Relaxed surfaces of HfTaB3 (Cmcm)

Miller indices refer to the conventional cell with roughly a = 3.4 Å, b = 19.6 Å, c = 3.2 Å. A slab's termination, or an adsorbate's site, needn't be the most stable one. Unless it was free, the lattice is the bulk crystal's, which may come from another functional.

A (010) slab (6 B, 2 Hf and 2 Ta atoms), relaxed in RPBE:
10
Lattice="3.1731 0 0 0 3.4113 0 0 0 23.0502" pbc="T T F"
Ta 2.38 0 7.551
B 0.793 1.706 8.245
B 2.38 1.706 9.195
Hf 0.793 0 10.148
B 2.38 1.706 11.074
B 0.793 1.706 11.977
Hf 2.38 0 12.903
B 0.793 1.706 13.855
B 2.38 1.706 14.805
Ta 0.793 0 15.5

A (010) slab with OH added as an adsorbate (24 B, 1 H, 8 Hf, 1 O and 8 Ta atoms), relaxed in RPBE with the first 20 atoms held:
42
Lattice="0 6.8226 0 -6.3462 -3.4113 0 0 0 23.0502" pbc="T T F"
Ta -3.966 0 6.301
Ta -0.793 0 6.301
Ta -3.966 3.411 6.301
Ta -0.793 3.411 6.301
B -5.553 -1.706 6.995
B -5.553 1.706 6.995
B -2.38 1.706 6.995
B -2.38 5.117 6.995
B -3.966 -1.706 7.945
B -3.966 1.706 7.945
B -0.793 1.706 7.945
B -0.793 5.117 7.945
Hf -5.553 0 8.898
Hf -2.38 0 8.898
Hf -5.553 3.411 8.898
Hf -2.38 3.411 8.898
B -3.966 -1.706 9.824
B -3.966 1.706 9.824
B -0.793 1.706 9.824
B -0.793 5.117 9.824
B -5.55 -1.708 10.724
B -5.55 1.708 10.727
B -2.383 1.703 10.724
B -2.382 5.119 10.727
Hf -0.793 3.412 11.648
Hf -3.971 0 11.657
Hf -0.793 -0.001 11.657
Hf -3.962 3.411 11.657
B -5.55 -1.711 12.601
B -5.549 1.711 12.612
B -2.382 1.7 12.601
B -2.384 5.123 12.612
B -0.793 1.739 13.506
B -0.793 5.082 13.526
B -3.968 -1.709 13.575
B -3.965 1.703 13.575
Ta -5.561 -0.009 14.243
Ta -2.372 3.402 14.243
Ta -2.318 0.007 14.304
Ta -5.615 3.418 14.304
O -0.793 0.002 15.888
H -0.793 0.868 16.34

A (010) slab with OH added as an adsorbate (24 B, 1 H, 8 Hf, 1 O and 8 Ta atoms), relaxed in RPBE with the first 20 atoms held:
42
Lattice="0 6.8226 0 -6.3462 -3.4113 0 0 0 23.0502" pbc="T T F"
Ta -3.966 0 6.301
Ta -0.793 0 6.301
Ta -3.966 3.411 6.301
Ta -0.793 3.411 6.301
B -5.553 -1.706 6.995
B -5.553 1.706 6.995
B -2.38 1.706 6.995
B -2.38 5.117 6.995
B -3.966 -1.706 7.945
B -3.966 1.706 7.945
B -0.793 1.706 7.945
B -0.793 5.117 7.945
Hf -5.553 0 8.898
Hf -2.38 0 8.898
Hf -5.553 3.411 8.898
Hf -2.38 3.411 8.898
B -3.966 -1.706 9.824
B -3.966 1.706 9.824
B -0.793 1.706 9.824
B -0.793 5.117 9.824
B -5.553 -1.703 10.723
B -5.553 1.701 10.724
B -2.379 1.707 10.728
B -2.38 5.117 10.727
Hf -3.966 0.001 11.653
Hf -0.786 0 11.653
Hf -3.974 3.411 11.651
Hf -0.791 3.412 11.658
B -5.553 -1.703 12.615
B -5.553 1.694 12.619
B -2.379 1.709 12.596
B -2.381 5.117 12.595
B -3.972 -1.69 13.559
B -3.967 1.699 13.559
B -0.787 1.718 13.559
B -0.792 5.112 13.558
Ta -2.346 0.003 14.216
Ta -5.551 3.406 14.244
Ta -2.422 3.417 14.22
Ta -5.547 0.018 14.402
O -5.673 0.098 16.329
H -5.859 0.751 17.018
